Relaxed surfaces of Pd4Te (Fdd2)

Miller indices refer to the conventional cell with roughly a = 9.8 Å, b = 13.4 Å, c = 5.2 Å. A slab's termination, or an adsorbate's site, needn't be the most stable one. Unless it was free, the lattice is the bulk crystal's, which may come from another functional.

A (010) slab (16 Pd and 4 Te atoms), relaxed in RPBE with the first 8 atoms held:
20
Lattice="5.2355 0 0 -2.6178 4.9438 0 0 0 27.0309" pbc="T T F"
Te 3.477 2.472 11.207
Pd -0.001 0.532 11.91
Pd 1.237 3.012 12.616
Pd 2.546 0.54 13.163
Pd -1.31 3.004 13.868
Te 4.786 0 14.571
Pd 1.308 1.94 15.274
Pd -0.072 4.404 15.98
Pd 1.566 0.931 7.471
Te 0.476 3.709 7.74
Pd 3.94 1.901 8.579
Pd 2.596 4.406 9.14
Pd 1.203 2.046 9.925
Pd -0.072 4.548 10.398
Pd 4.064 1.754 16.661
Pd 2.537 3.978 16.954
Pd 1.516 1.156 18.083
Te 0.177 3.381 18.487
Pd 4.167 0.551 19.182
Pd 3.044 3.091 19.479

A (010) slab (16 Pd and 4 Te atoms), relaxed in RPBE with the first 10 atoms held:
20
Lattice="5.2355 0 0 -2.6178 4.9438 0 0 0 27.0309" pbc="T T F"
Pd 1.566 0.931 6.221
Te 0.476 3.709 6.49
Pd 3.94 1.901 7.329
Pd 2.596 4.406 7.89
Pd 1.203 2.046 8.675
Pd -0.072 4.548 9.148
Te 3.477 2.472 9.957
Pd -0.001 0.532 10.66
Pd 1.237 3.012 11.366
Pd 2.546 0.54 11.913
Pd -1.332 2.991 12.694
Te 4.839 0.126 13.261
Pd 1.325 2.009 14.047
Pd -0.117 4.456 14.753
Pd 4.041 1.805 15.416
Pd 2.506 4.052 15.646
Pd 1.498 1.189 16.855
Te 0.199 3.434 17.228
Pd 4.155 0.613 17.934
Pd 3.045 3.163 18.165

A (010) slab with O added as an adsorbate (1 O, 48 Pd and 12 Te atoms), relaxed in RPBE with the first 30 atoms held:
61
Lattice="-7.8533 4.9438 0 -7.8533 -4.9438 0 0 0 27.0309" pbc="T T F"
Pd -14.141 0.931 6.221
Pd -8.905 0.931 6.221
Pd -3.67 0.931 6.221
Te -12.613 -1.235 6.49
Te -7.378 -1.235 6.49
Te -2.142 -1.235 6.49
Pd -9.149 -3.043 7.329
Pd -11.766 1.901 7.329
Pd -6.531 1.901 7.329
Pd -10.493 -0.538 7.89
Pd -5.257 -0.538 7.89
Pd -7.875 4.406 7.89
Pd -6.651 -2.898 8.675
Pd -9.268 2.046 8.675
Pd -4.033 2.046 8.675
Pd -13.16 -0.396 9.148
Pd -7.925 -0.396 9.148
Pd -2.689 -0.396 9.148
Te -9.612 -2.472 9.957
Te -4.376 -2.472 9.957
Te -6.994 2.472 9.957
Pd -7.855 -4.412 10.66
Pd -10.472 0.532 10.66
Pd -5.237 0.532 10.66
Pd -11.851 -1.932 11.366
Pd -6.616 -1.932 11.366
Pd -9.234 3.012 11.366
Pd -13.16 0.54 11.913
Pd -7.925 0.54 11.913
Pd -2.689 0.54 11.913
Pd -6.55 2.951 12.531
Pd -3.91 -1.98 12.624
Pd -9.174 -1.874 12.635
Te -5.711 -0.107 13.268
Te -0.462 -0.071 13.316
Te -11.048 -0.119 13.374
Pd -6.745 -2.89 13.939
Pd -9.42 1.88 13.954
Pd -4.139 1.916 13.97
Pd -13.545 -0.572 14.731
Pd -3.053 -0.63 14.961
Pd -6.815 1.652 15.035
Pd -9.392 -3.26 15.07
Pd -8.332 -0.713 15.303
Pd -12.054 1.708 15.265
Pd -5.668 -0.953 15.737
Pd -10.992 -1.067 15.823
Pd -8.314 3.886 15.786
Pd -6.826 -3.651 16.592
Pd -9.644 1.353 16.687
Pd -4.228 1.386 16.779
Te -6.019 3.29 17.184
Te -2.992 -1.405 17.505
Pd -6.999 0.713 17.667
Pd -1.61 0.846 17.702
Te -8.08 -1.693 17.782
Pd -12.237 0.552 17.792
Pd -5.439 -1.81 18.323
Pd -10.552 -1.653 18.509
Pd -8.336 3.168 18.483
O -11.765 -0.448 19.416

A (010) slab with O2H added as an adsorbate (1 H, 2 O, 48 Pd and 12 Te atoms), relaxed in RPBE with the first 30 atoms held:
63
Lattice="-7.8533 4.9438 0 -7.8533 -4.9438 0 0 0 27.0309" pbc="T T F"
Pd -14.141 0.931 6.221
Pd -8.905 0.931 6.221
Pd -3.67 0.931 6.221
Te -12.613 -1.235 6.49
Te -7.378 -1.235 6.49
Te -2.142 -1.235 6.49
Pd -9.149 -3.043 7.329
Pd -11.766 1.901 7.329
Pd -6.531 1.901 7.329
Pd -10.493 -0.538 7.89
Pd -5.257 -0.538 7.89
Pd -7.875 4.406 7.89
Pd -6.651 -2.898 8.675
Pd -9.268 2.046 8.675
Pd -4.033 2.046 8.675
Pd -13.16 -0.396 9.148
Pd -7.925 -0.396 9.148
Pd -2.689 -0.396 9.148
Te -9.612 -2.472 9.957
Te -4.376 -2.472 9.957
Te -6.994 2.472 9.957
Pd -7.855 -4.412 10.66
Pd -10.472 0.532 10.66
Pd -5.237 0.532 10.66
Pd -11.851 -1.932 11.366
Pd -6.616 -1.932 11.366
Pd -9.234 3.012 11.366
Pd -13.16 0.54 11.913
Pd -7.925 0.54 11.913
Pd -2.689 0.54 11.913
Pd -9.154 -1.983 12.537
Pd -3.945 -1.888 12.612
Pd -6.535 2.977 12.674
Te -10.973 -0.146 13.325
Te -0.498 -0.111 13.252
Te -5.806 -0.108 13.371
Pd -6.771 -3.059 13.95
Pd -9.404 1.969 13.912
Pd -4.192 1.917 13.954
Pd -8.322 -0.62 14.8
Pd -9.447 -3.309 15.02
Pd -12.05 1.63 15.032
Pd -13.546 -0.709 15.155
Pd -3.145 -0.707 15.16
Pd -6.852 1.647 15.247
Pd -8.35 3.929 15.676
Pd -10.922 -1.084 15.817
Pd -5.763 -1.128 15.817
Pd -9.557 1.308 16.585
Pd -6.976 -3.611 16.722
Pd -4.442 1.312 16.667
Te -8.616 -1.654 17.262
Te -3.13 -1.692 17.641
Pd -1.851 0.638 17.609
Pd -12.222 0.728 17.645
Te -5.696 3.373 17.671
Pd -7.095 0.531 17.802
Pd -8.233 3.149 18.251
Pd -10.967 -1.858 18.477
Pd -5.598 -1.71 18.492
O -7.049 0.063 20.224
O -6.38 -1.24 20.33
H -7.972 -0.186 20.441

A (110) slab (24 Pd and 6 Te atoms), relaxed in RPBE with the first 10 atoms held:
30
Lattice="5.2355 0 0 0 8.3492 0 0 0 25.5213" pbc="T T F"
Pd 1.237 4.99 11.124
Pd 5.234 2.459 11.246
Pd 2.546 1.455 11.994
Te 4.786 0 12.393
Te 3.477 4.175 12.393
Pd 2.546 6.895 12.792
Pd 5.234 5.89 13.54
Pd 1.237 3.359 13.662
Pd 1.308 0.582 14.372
Pd 3.925 2.345 14.397
Pd 3.38 1.49 7.105
Te 0.534 0.458 7.494
Pd 2.728 7.246 7.956
Pd 0.074 6.27 8.153
Te 2.211 4.722 8.641
Pd 4.56 3.544 8.784
Pd 1.749 2.108 9.194
Pd 4.115 0.555 9.633
Pd 1.33 7.781 10.417
Pd 3.88 6.044 10.457
Pd 4.13 7.791 15.247
Pd 1.695 6.356 15.596
Pd 4.376 4.788 15.862
Te 2.004 3.613 16.229
Pd 2.583 1.037 16.871
Pd 5.156 2.081 16.879
Te 0.45 7.848 17.458
Pd 3.344 6.658 17.806
Pd 0.809 5.201 18.08
Pd 3.461 3.849 18.338

A (110) slab (24 Pd and 6 Te atoms), relaxed in RPBE with the first 16 atoms held:
30
Lattice="5.2355 0 0 0 8.3492 0 0 0 25.5213" pbc="T T F"
Pd 3.38 1.49 5.855
Te 0.534 0.458 6.244
Pd 2.728 7.246 6.706
Pd 0.074 6.27 6.903
Te 2.211 4.722 7.391
Pd 4.56 3.544 7.534
Pd 1.749 2.108 7.944
Pd 4.115 0.555 8.383
Pd 3.88 6.044 9.207
Pd 1.33 7.781 9.167
Pd 1.237 4.99 9.874
Pd 5.234 2.459 9.996
Pd 2.546 1.455 10.744
Te 4.786 0 11.143
Te 3.477 4.175 11.143
Pd 2.546 6.895 11.542
Pd 5.198 5.91 12.09
Pd 1.172 3.423 12.461
Pd 1.267 0.602 13.111
Pd 3.849 2.204 13.096
Pd 4.108 7.704 13.944
Pd 1.638 6.282 14.242
Pd 4.365 4.737 14.466
Te 2.049 3.52 14.97
Pd 2.589 0.95 15.607
Pd 5.16 2.024 15.55
Te 0.431 7.78 16.138
Pd 3.321 6.576 16.459
Pd 0.807 5.129 16.724
Pd 3.521 3.811 17.039

A (110) slab with O added as an adsorbate (1 O, 48 Pd and 12 Te atoms), relaxed in RPBE with the first 32 atoms held:
61
Lattice="5.2355 8.3492 0 -5.2355 8.3492 0 0 0 25.5213" pbc="T T F"
Pd -1.855 9.839 5.855
Pd 3.38 9.839 5.855
Te -4.701 8.807 6.244
Te 0.534 8.807 6.244
Pd -2.507 7.246 6.706
Pd 2.728 7.246 6.706
Pd 0.074 6.27 6.903
Pd 0.074 14.62 6.903
Te 2.211 4.722 7.391
Te 2.211 13.071 7.391
Pd -0.676 3.544 7.534
Pd -0.676 11.894 7.534
Pd -3.487 10.457 7.944
Pd 1.749 10.457 7.944
Pd -1.12 8.905 8.383
Pd 4.115 8.905 8.383
Pd -1.355 6.044 9.207
Pd -3.905 7.781 9.167
Pd 1.33 7.781 9.167
Pd -1.355 14.394 9.207
Pd 1.237 4.99 9.874
Pd 1.237 13.339 9.874
Pd -0.001 2.459 9.996
Pd -0.001 10.809 9.996
Pd -2.689 9.804 10.744
Pd 2.546 9.804 10.744
Te -1.759 4.175 11.143
Te -0.45 8.349 11.143
Te 4.786 8.349 11.143
Te -1.759 12.524 11.143
Pd -2.689 6.895 11.542
Pd 2.546 6.895 11.542
Pd -0.017 5.89 12.131
Pd -0.063 14.279 12.073
Pd 1.176 3.387 12.419
Pd 1.186 11.83 12.487
Pd -3.915 8.908 13.133
Pd 1.19 9.034 13.086
Pd 3.881 10.505 13.086
Pd -1.404 10.581 13.12
Pd -1.214 7.686 13.897
Pd 4.208 7.671 14.072
Pd -3.587 6.097 14.165
Pd 1.579 6.559 14.357
Pd -1.149 13.141 14.388
Pd -0.637 4.716 14.546
Te 1.872 3.434 14.966
Te 2.265 11.785 14.951
Pd -0.103 1.755 15.54
Pd 2.48 9.19 15.598
Pd -0.058 10.62 15.559
Pd -2.548 9.355 15.716
Te -4.574 7.596 16.174
Te 0.109 8.007 16.17
Pd -2.001 6.466 16.44
Pd 3.446 6.603 16.551
Pd 0.724 13.219 16.558
Pd 0.895 5.323 16.848
Pd -1.489 3.737 17.022
Pd -1.851 12.127 17.07
O 2.59 5.43 18.007

A (110) slab with O added as an adsorbate (1 O, 48 Pd and 12 Te atoms), relaxed in RPBE with the first 32 atoms held:
61
Lattice="5.2355 8.3492 0 -5.2355 8.3492 0 0 0 25.5213" pbc="T T F"
Pd -1.855 9.839 5.855
Pd 3.38 9.839 5.855
Te -4.701 8.807 6.244
Te 0.534 8.807 6.244
Pd -2.507 7.246 6.706
Pd 2.728 7.246 6.706
Pd 0.074 6.27 6.903
Pd 0.074 14.62 6.903
Te 2.211 4.722 7.391
Te 2.211 13.071 7.391
Pd -0.676 3.544 7.534
Pd -0.676 11.894 7.534
Pd -3.487 10.457 7.944
Pd 1.749 10.457 7.944
Pd -1.12 8.905 8.383
Pd 4.115 8.905 8.383
Pd -1.355 6.044 9.207
Pd -3.905 7.781 9.167
Pd 1.33 7.781 9.167
Pd -1.355 14.394 9.207
Pd 1.237 4.99 9.874
Pd 1.237 13.339 9.874
Pd -0.001 2.459 9.996
Pd -0.001 10.809 9.996
Pd -2.689 9.804 10.744
Pd 2.546 9.804 10.744
Te -1.759 4.175 11.143
Te -0.45 8.349 11.143
Te 4.786 8.349 11.143
Te -1.759 12.524 11.143
Pd -2.689 6.895 11.542
Pd 2.546 6.895 11.542
Pd -0.044 5.91 12.046
Pd -0.013 14.25 12.134
Pd 1.18 11.729 12.438
Pd 1.226 3.477 12.556
Pd -1.359 2.235 13.052
Pd 1.31 8.929 13.131
Pd -4.007 8.981 13.085
Pd -1.352 10.534 13.086
Pd -1.071 7.68 13.929
Pd 4.028 7.733 13.913
Pd 1.653 6.08 14.156
Pd -1.008 4.752 14.382
Pd -3.587 6.469 14.382
Pd -0.697 13.146 14.554
Te -2.93 11.744 15.041
Te 1.842 12.041 14.981
Pd -0.01 2.21 15.476
Pd -2.701 9.132 15.58
Pd 2.645 9.518 15.573
Pd -0.138 10.305 15.58
Te 0.609 7.755 16.022
Te 0.205 16.311 16.155
Pd 3.127 6.696 16.431
Pd -1.697 6.567 16.504
Pd 0.791 4.944 16.601
Pd 0.988 13.793 16.947
Pd -1.799 3.795 16.982
Pd -1.516 12.419 17.154
O 0.033 12.748 18.307

A (110) slab with O2H added as an adsorbate (1 H, 2 O, 48 Pd and 12 Te atoms), relaxed in RPBE with the first 32 atoms held:
63
Lattice="5.2355 8.3492 0 -5.2355 8.3492 0 0 0 25.5213" pbc="T T F"
Pd -1.855 9.839 5.855
Pd 3.38 9.839 5.855
Te -4.701 8.807 6.244
Te 0.534 8.807 6.244
Pd -2.507 7.246 6.706
Pd 2.728 7.246 6.706
Pd 0.074 6.27 6.903
Pd 0.074 14.62 6.903
Te 2.211 4.722 7.391
Te 2.211 13.071 7.391
Pd -0.676 3.544 7.534
Pd -0.676 11.894 7.534
Pd -3.487 10.457 7.944
Pd 1.749 10.457 7.944
Pd -1.12 8.905 8.383
Pd 4.115 8.905 8.383
Pd -1.355 6.044 9.207
Pd -3.905 7.781 9.167
Pd 1.33 7.781 9.167
Pd -1.355 14.394 9.207
Pd 1.237 4.99 9.874
Pd 1.237 13.339 9.874
Pd -0.001 2.459 9.996
Pd -0.001 10.809 9.996
Pd -2.689 9.804 10.744
Pd 2.546 9.804 10.744
Te -1.759 4.175 11.143
Te -0.45 8.349 11.143
Te 4.786 8.349 11.143
Te -1.759 12.524 11.143
Pd -2.689 6.895 11.542
Pd 2.546 6.895 11.542
Pd -0.046 14.262 12.043
Pd -0.01 5.9 12.127
Pd 1.197 3.382 12.455
Pd 1.233 11.832 12.553
Pd -1.36 2.195 13.074
Pd -3.914 8.922 13.131
Pd 1.224 8.98 13.085
Pd -1.346 10.576 13.053
Pd -1.215 7.72 13.903
Pd 4.16 7.688 13.921
Pd -3.572 6.055 14.142
Pd 1.642 6.461 14.391
Pd -1.031 13.107 14.373
Pd -0.702 4.783 14.534
Te 1.839 3.678 15.004
Te 2.32 11.758 15.062
Pd -0.111 1.902 15.525
Pd 0 10.584 15.49
Pd 2.535 9.14 15.574
Pd -2.562 9.513 15.59
Te -4.598 7.723 16.009
Te 0.188 7.989 16.138
Pd -2.082 6.649 16.417
Pd 3.533 6.591 16.498
Pd 0.753 13.306 16.581
Pd 0.968 5.461 16.908
Pd -1.792 12.159 16.994
Pd -1.497 3.96 17.108
O -0.072 4.624 18.599
O 0.599 3.482 19.281
H 0.74 3.892 20.156

A (110) slab (48 Pd and 12 Te atoms), relaxed in RPBE with the first 32 atoms held:
60
Lattice="5.2355 8.3492 0 -5.2355 8.3492 0 0 0 25.5213" pbc="T T F"
Pd -1.855 9.839 5.855
Pd 3.38 9.839 5.855
Te -4.701 8.807 6.244
Te 0.534 8.807 6.244
Pd -2.507 7.246 6.706
Pd 2.728 7.246 6.706
Pd 0.074 6.27 6.903
Pd 0.074 14.62 6.903
Te 2.211 4.722 7.391
Te 2.211 13.071 7.391
Pd -0.676 3.544 7.534
Pd -0.676 11.894 7.534
Pd -3.487 10.457 7.944
Pd 1.749 10.457 7.944
Pd -1.12 8.905 8.383
Pd 4.115 8.905 8.383
Pd -1.355 6.044 9.207
Pd -3.905 7.781 9.167
Pd 1.33 7.781 9.167
Pd -1.355 14.394 9.207
Pd 1.237 4.99 9.874
Pd 1.237 13.339 9.874
Pd -0.001 2.459 9.996
Pd -0.001 10.809 9.996
Pd -2.689 9.804 10.744
Pd 2.546 9.804 10.744
Te -1.759 4.175 11.143
Te -0.45 8.349 11.143
Te 4.786 8.349 11.143
Te -1.759 12.524 11.143
Pd -2.689 6.895 11.542
Pd 2.546 6.895 11.542
Pd -0.023 5.894 12.119
Pd -0.05 14.265 12.051
Pd 1.236 3.398 12.475
Pd 1.205 11.812 12.495
Pd -1.322 2.188 13.062
Pd -3.922 8.914 13.131
Pd 1.227 8.982 13.092
Pd -1.329 10.521 13.056
Pd -1.206 7.697 13.935
Pd 4.141 7.69 13.942
Pd -3.583 6.066 14.145
Pd 1.6 6.472 14.333
Pd -1.133 13.067 14.344
Pd -0.749 4.759 14.526
Te 2.255 11.719 14.968
Te 1.756 3.627 15.07
Pd -0.054 10.547 15.534
Pd -0.156 1.827 15.566
Pd 2.488 9.123 15.613
Pd -2.607 9.458 15.606
Te -4.625 7.646 16.054
Te 0.164 7.937 16.193
Pd 3.466 6.537 16.467
Pd -2.085 6.564 16.453
Pd 0.697 13.232 16.527
Pd 0.864 5.406 16.868
Pd -1.856 12.121 17.03
Pd -1.561 3.85 17.053
